Relaxed surfaces of SnTeZr2Co2 (P-4m2)

Miller indices refer to the conventional cell with roughly a = 4.3 Å, c = 6.0 Å. A slab's termination, or an adsorbate's site, needn't be the most stable one. Unless it was free, the lattice is the bulk crystal's, which may come from another functional.

A (101) slab (8 Co, 4 Sn, 4 Te and 8 Zr atoms), relaxed in r2SCAN+rVV10 with the first 12 atoms held:
24
Lattice="4.2808 0 0 0 7.4128 0 0 0 27.232" pbc="T T F"
Sn 0 2.468 10.995
Te 2.14 6.175 10.995
Co 0 7.354 11.829
Co 2.14 3.759 11.908
Zr 2.14 1.232 12.742
Zr 0 4.939 12.742
Te 2.14 3.703 14.49
Sn 0 7.409 14.49
Co 0 4.882 15.324
Co 2.14 1.287 15.403
Zr 0 2.467 16.237
Zr 2.14 6.173 16.237
Te 2.14 1.201 7.496
Sn 0 4.943 7.674
Co 0 2.436 8.316
Co 2.14 6.16 8.457
Zr 0 0.031 9.23
Zr 2.14 3.656 9.229
Te 2.14 1.228 18.018
Sn 0 4.945 17.98
Co 0 2.419 18.84
Co 2.14 6.217 18.884
Zr 2.14 3.747 19.663
Zr 0 7.368 19.731

A (112) slab (10 Co, 5 Sn, 5 Te and 10 Zr atoms), relaxed in r2SCAN+rVV10:
30
Lattice="6.054 0 0 0 8.5601 0 0 0 23.6565" pbc="T T F"
Te 0.043 8.545 7.433
Sn 6.012 4.287 7.465
Zr 3.051 0.03 7.611
Zr 3.038 4.239 7.62
Co 4.547 2.09 7.676
Co 4.49 6.461 7.763
Zr 6.018 6.439 9.649
Co 1.569 8.518 9.625
Sn 3.006 2.136 9.725
Zr 6.033 2.118 9.654
Co 1.559 4.321 9.697
Te 2.987 6.418 9.707
Te 0.001 4.277 11.828
Zr 3.035 4.277 11.828
Co 4.533 6.372 11.772
Sn 0.025 8.557 11.828
Zr 3.058 8.557 11.828
Co 4.533 2.182 11.884
Te 2.987 2.136 13.95
Sn 3.006 6.418 13.932
Co 1.569 0.036 14.032
Zr 6.018 2.115 14.008
Co 1.559 4.232 13.96
Zr 6.033 6.436 14.003
Co 4.49 2.093 15.893
Zr 3.038 4.315 16.037
Co 4.547 6.464 15.981
Zr 3.051 8.524 16.045
Te 0.043 0.008 16.223
Sn 6.012 4.267 16.191

A (100) slab (8 Co, 4 Sn, 4 Te and 8 Zr atoms), relaxed in r2SCAN+rVV10 with the first 12 atoms held:
24
Lattice="4.2808 0 0 0 6.0518 0 0 0 29.9829" pbc="T T F"
Sn 0 0 11.781
Co 2.14 1.581 11.781
Zr 0 3.026 11.781
Zr 2.14 0 13.921
Te 2.14 3.026 13.921
Co 0 4.471 13.921
Sn 0 0 16.062
Co 2.14 1.581 16.062
Zr 0 3.026 16.062
Zr 2.14 0 18.202
Te 2.14 3.026 18.202
Co 0 4.471 18.202
Sn 0 0.063 7.459
Zr 0 3.003 7.497
Co 2.14 1.574 7.712
Zr 2.14 0.007 9.634
Co 0 4.432 9.601
Te 2.14 3.049 9.656
Sn 0 0.05 20.294
Co 2.14 1.545 20.346
Zr 0 3.082 20.403
Co 0 4.553 22.343
Zr 2.14 0.024 22.362
Te 2.14 3.011 22.641

A (001) slab (12 Co, 6 Sn, 6 Te and 12 Zr atoms), relaxed in r2SCAN+rVV10 with the first 22 atoms held:
36
Lattice="6.054 0 0 0 6.054 0 0 0 33.1553" pbc="T T F"
Sn 0 0 11.971
Zr 3.027 0 11.971
Zr 0 3.027 11.971
Sn 3.027 3.027 11.971
Co 1.514 1.514 13.552
Co 4.541 4.541 13.552
Zr 0 0 14.997
Te 3.027 0 14.997
Te 0 3.027 14.997
Zr 3.027 3.027 14.997
Co 4.541 1.514 16.441
Co 1.514 4.541 16.441
Sn 0 0 18.022
Zr 3.027 0 18.022
Zr 0 3.027 18.022
Sn 3.027 3.027 18.022
Co 1.514 1.514 19.604
Co 4.541 4.541 19.604
Zr 0 0 21.048
Te 3.027 0 21.048
Te 0 3.027 21.048
Zr 3.027 3.027 21.048
Co 4.541 4.541 7.859
Te 2.967 0.06 8.847
Te 0.06 2.967 8.847
Zr 3.053 3.053 9.028
Zr 6.028 6.028 9.028
Co 4.541 1.514 10.429
Co 1.514 4.541 10.429
Co 4.541 1.514 22.482
Co 1.514 4.541 22.482
Zr 2.942 0.085 24.034
Zr 0.085 2.942 24.034
Sn 3.113 3.113 24.15
Sn 5.968 5.968 24.15
Co 1.514 1.514 25.34

A (110) slab (10 Co, 5 Sn, 5 Te and 10 Zr atoms), relaxed in r2SCAN+rVV10:
30
Lattice="6.054 0 0 0 6.0518 0 0 0 30.135" pbc="T T F"
Co 4.598 4.482 7.838
Sn 2.951 0.067 8.882
Te 0.074 2.942 8.974
Zr 3.08 3.079 9.024
Zr 5.998 5.993 9.104
Co 4.517 1.579 10.555
Co 1.525 4.476 10.556
Te 3.018 3.019 12.048
Zr 6.044 3.035 12.024
Zr 3.029 6.047 12.012
Sn 0.002 0.006 12.068
Co 1.506 1.582 13.549
Co 4.537 4.47 13.553
Sn 3.02 0 15.068
Zr 6.046 0 15.068
Zr 3.023 3.026 15.068
Te 6.05 3.026 15.068
Co 4.537 1.582 16.582
Co 1.506 4.47 16.586
Zr 3.029 0.005 18.123
Te 3.018 3.033 18.087
Zr 6.044 3.017 18.111
Sn 0.002 6.046 18.067
Co 1.525 1.575 19.579
Co 4.517 4.473 19.58
Zr 5.998 0.059 21.031
Zr 3.08 2.973 21.111
Te 0.074 3.11 21.161
Sn 2.951 5.985 21.253
Co 4.598 1.57 22.297

A (201) slab (12 Co, 6 Sn, 6 Te and 12 Zr atoms), relaxed in r2SCAN+rVV10 with the first 14 atoms held:
36
Lattice="4.2808 0 0 0 12.8383 0 0 0 27.1075" pbc="T T F"
Zr 2.14 4.992 11.536
Sn 0 11.411 11.536
Co 2.14 0.063 12.063
Zr 0 1.425 12.545
Te 2.14 7.844 12.545
Co 0 9.206 13.027
Sn 0 4.278 13.554
Zr 2.14 10.697 13.554
Co 2.14 5.769 14.081
Te 2.14 0.712 14.563
Zr 0 7.131 14.563
Co 0 2.074 15.044
Zr 2.14 3.564 15.572
Sn 0 9.983 15.572
Sn 0 0.108 7.636
Co 2.14 1.422 8.23
Zr 0 2.891 8.522
Te 2.14 9.272 8.493
Co 0 10.677 8.969
Zr 2.14 12.1 9.521
Sn 0 5.776 9.552
Co 2.14 7.16 10.089
Zr 0 8.587 10.485
Te 2.14 2.149 10.558
Co 0 3.489 10.965
Co 2.14 11.435 16.104
Zr 0 0.019 16.646
Te 2.14 6.435 16.606
Co 0 7.781 17.09
Sn 0 2.928 17.534
Zr 2.14 9.271 17.58
Co 2.14 4.345 18.094
Zr 0 5.72 18.618
Te 2.14 12.079 18.727
Co 0 0.812 18.97
Zr 2.14 2.267 19.442

A (113) slab (28 Co, 14 Sn, 14 Te and 28 Zr atoms), relaxed in r2SCAN+rVV10:
84
Lattice="6.054 0 0 0 21.8255 0 0 0 26.7505" pbc="T T F"
Te 0.131 21.057 7.418
Zr 3.139 21.019 7.694
Co 4.508 1.167 8.075
Co 1.521 12.321 8.056
Sn 6.03 3.381 8.24
Sn 3.06 14.381 8.204
Zr 3.035 3.291 8.431
Zr 0.045 14.227 8.458
Co 4.478 5.441 8.987
Te 0.028 7.533 9.02
Co 1.431 16.393 8.961
Te 2.996 18.411 9.117
Zr 3.029 7.562 9.224
Zr 6.002 18.541 9.167
Co 4.553 9.547 9.645
Co 1.59 20.533 9.576
Zr 6.041 0.852 10.031
Sn 6.006 11.674 9.963
Zr 2.987 11.79 9.972
Sn 3.011 0.843 10.124
Co 1.549 2.967 10.495
Co 4.564 13.9 10.47
Zr 6.006 5.059 10.826
Zr 2.979 15.95 10.843
Te 2.979 5.031 10.89
Te 6.001 15.984 10.875
Co 1.562 7.097 11.205
Co 4.562 18.036 11.205
Zr 6.027 9.18 11.635
Sn 3 9.243 11.678
Zr 3.048 20.125 11.704
Sn 0.016 20.158 11.709
Co 1.515 11.37 12.133
Co 4.549 0.451 12.206
Zr 0.006 13.42 12.494
Te 3.026 13.43 12.519
Te 0 2.539 12.572
Zr 3.031 2.528 12.576
Co 4.526 4.583 12.919
Co 1.509 15.495 12.899
Sn 0.022 6.712 13.375
Zr 3.052 6.712 13.375
Zr 0.011 17.625 13.375
Sn 3.036 17.625 13.375
Co 4.526 8.841 13.832
Co 1.509 19.755 13.852
Te 0 10.885 14.179
Zr 3.031 10.897 14.175
Te 3.026 21.819 14.231
Zr 0.006 0.004 14.256
Co 4.549 12.974 14.544
Co 1.515 2.054 14.618
Sn 0.016 15.092 15.042
Zr 3.048 15.125 15.046
Sn 3 4.181 15.073
Zr 6.027 4.244 15.116
Co 1.562 6.327 15.545
Co 4.562 17.214 15.546
Te 2.979 8.393 15.86
Zr 6.006 8.365 15.924
Zr 2.979 19.3 15.908
Te 6.001 19.266 15.876
Co 1.549 10.457 16.256
Co 4.564 21.35 16.281
Sn 3.011 12.581 16.627
Zr 6.041 12.572 16.719
Zr 2.987 1.634 16.778
Sn 6.006 1.75 16.788
Co 4.553 3.877 17.106
Co 1.59 14.717 17.174
Zr 3.029 5.862 17.526
Zr 6.002 16.709 17.584
Te 2.996 16.839 17.633
Te 0.028 5.891 17.731
Co 4.478 7.983 17.764
Co 1.431 18.857 17.789
Zr 3.035 10.134 18.32
Zr 0.045 21.022 18.292
Sn 6.03 10.044 18.51
Sn 3.06 20.869 18.547
Co 1.521 1.103 18.695
Co 4.508 12.257 18.675
Zr 3.139 14.23 19.057
Te 0.131 14.193 19.333
